Relaxed structures from a DFT study of atomic Ru adsorbed on Ru(10-15)

They can include metastable forms and reference structures, such as a clean host or a free molecule. Learned potentials proposed many of the starting structures, and made any amorphous part.

A slab (Ru81), relaxed in rev-vdW-DF2 with the first 40 atoms held:
81
Lattice="12.5651 0 0 -1.1695 10.7792 0 0 0 20" pbc="T T F"
Ru 6.883 0.747 6
Ru 6.591 3.442 6
Ru 6.299 6.136 6
Ru 6.006 8.831 6
Ru 0.308 0.034 6.134
Ru 0.016 2.728 6.134
Ru -0.276 5.423 6.134
Ru -0.569 8.118 6.134
Ru 4.544 1.856 6.803
Ru 4.252 4.551 6.803
Ru 3.96 7.246 6.803
Ru 3.667 9.941 6.803
Ru 10.535 1.143 6.937
Ru 10.242 3.838 6.937
Ru 9.95 6.533 6.937
Ru 9.657 9.227 6.937
Ru 2.498 0.271 7.607
Ru 2.205 2.966 7.607
Ru 1.913 5.661 7.607
Ru 1.621 8.355 7.607
Ru 8.196 2.252 7.741
Ru 7.903 4.947 7.741
Ru 7.611 7.642 7.741
Ru 7.318 10.337 7.741
Ru 0.159 1.381 8.411
Ru -0.134 4.075 8.411
Ru -0.426 6.77 8.411
Ru -0.718 9.465 8.411
Ru 6.149 0.667 8.544
Ru 5.857 3.362 8.544
Ru 5.564 6.057 8.544
Ru 5.272 8.752 8.544
Ru 10.385 2.49 9.214
Ru 10.092 5.185 9.214
Ru 9.8 7.88 9.214
Ru 9.508 10.574 9.214
Ru 3.81 1.777 9.348
Ru 3.518 4.471 9.348
Ru 3.225 7.166 9.348
Ru 2.933 9.861 9.348
Ru 8.34 0.91 10.007
Ru 8.057 3.601 10.01
Ru 7.756 6.289 10.007
Ru 7.46 8.99 10.006
Ru 1.764 0.191 10.125
Ru 1.477 2.888 10.115
Ru 1.187 5.58 10.115
Ru 0.887 8.275 10.126
Ru 5.997 2.021 10.801
Ru 5.704 4.704 10.802
Ru 5.42 7.409 10.794
Ru 5.127 10.096 10.794
Ru 11.974 1.3 10.93
Ru 11.67 3.993 10.946
Ru 11.389 6.688 10.931
Ru 11.108 9.385 10.934
Ru 3.925 0.423 11.65
Ru 3.631 3.119 11.648
Ru 3.344 5.816 11.646
Ru 3.044 8.514 11.647
Ru 9.628 2.4 11.736
Ru 9.335 5.111 11.735
Ru 9.06 7.73 11.755
Ru 8.754 10.563 11.756
Ru 1.595 1.556 12.33
Ru 1.277 4.228 12.327
Ru 1.013 6.903 12.33
Ru 0.7 9.617 12.335
Ru 7.539 0.827 12.479
Ru 7.26 3.516 12.472
Ru 6.954 6.2 12.481
Ru 6.677 8.905 12.541
Ru 11.91 2.638 13.089
Ru 11.616 5.367 13.089
Ru 11.231 8.059 13.101
Ru 10.941 10.706 13.102
Ru 5.312 1.942 13.234
Ru 5.021 4.632 13.236
Ru 4.734 7.335 13.231
Ru 4.442 10.023 13.233
Ru 9.002 9.155 13.781

A slab (Ru81), relaxed in rev-vdW-DF2 with the first 40 atoms held:
81
Lattice="12.5651 0 0 -1.1695 10.7792 0 0 0 20" pbc="T T F"
Ru 6.883 0.747 6
Ru 6.591 3.442 6
Ru 6.299 6.136 6
Ru 6.006 8.831 6
Ru 0.308 0.034 6.134
Ru 0.016 2.728 6.134
Ru -0.276 5.423 6.134
Ru -0.569 8.118 6.134
Ru 4.544 1.856 6.803
Ru 4.252 4.551 6.803
Ru 3.96 7.246 6.803
Ru 3.667 9.941 6.803
Ru 10.535 1.143 6.937
Ru 10.242 3.838 6.937
Ru 9.95 6.533 6.937
Ru 9.657 9.227 6.937
Ru 2.498 0.271 7.607
Ru 2.205 2.966 7.607
Ru 1.913 5.661 7.607
Ru 1.621 8.355 7.607
Ru 8.196 2.252 7.741
Ru 7.903 4.947 7.741
Ru 7.611 7.642 7.741
Ru 7.318 10.337 7.741
Ru 0.159 1.381 8.411
Ru -0.134 4.075 8.411
Ru -0.426 6.77 8.411
Ru -0.718 9.465 8.411
Ru 6.149 0.667 8.544
Ru 5.857 3.362 8.544
Ru 5.564 6.057 8.544
Ru 5.272 8.752 8.544
Ru 10.385 2.49 9.214
Ru 10.092 5.185 9.214
Ru 9.8 7.88 9.214
Ru 9.508 10.574 9.214
Ru 3.81 1.777 9.348
Ru 3.518 4.471 9.348
Ru 3.225 7.166 9.348
Ru 2.933 9.861 9.348
Ru 8.354 0.907 10.008
Ru 8.056 3.599 10.009
Ru 7.773 6.3 10.011
Ru 7.468 8.987 10.02
Ru 1.762 0.19 10.115
Ru 1.477 2.885 10.115
Ru 1.178 5.58 10.115
Ru 0.88 8.275 10.116
Ru 6.007 2.011 10.796
Ru 5.715 4.716 10.796
Ru 5.411 7.396 10.801
Ru 5.117 10.106 10.801
Ru 11.967 1.298 10.933
Ru 11.675 3.994 10.933
Ru 11.392 6.697 10.935
Ru 11.103 9.377 10.934
Ru 3.108 8.517 11.549
Ru 3.92 0.439 11.64
Ru 3.639 3.122 11.642
Ru 3.337 5.802 11.641
Ru 9.629 2.408 11.746
Ru 9.33 5.1 11.749
Ru 9.029 7.799 11.766
Ru 8.741 10.492 11.75
Ru 1.577 1.526 12.325
Ru 1.285 4.236 12.324
Ru 1.003 6.85 12.41
Ru 0.695 9.691 12.412
Ru 7.571 0.828 12.471
Ru 7.252 3.515 12.475
Ru 6.99 6.206 12.472
Ru 6.661 8.901 12.486
Ru 11.896 2.655 13.077
Ru 11.601 5.35 13.078
Ru 11.278 8.041 13.1
Ru 11.013 10.736 13.077
Ru 5.322 1.927 13.224
Ru 5.025 4.651 13.223
Ru 4.648 7.332 13.247
Ru 4.36 10.005 13.245
Ru 2.269 8.426 13.877
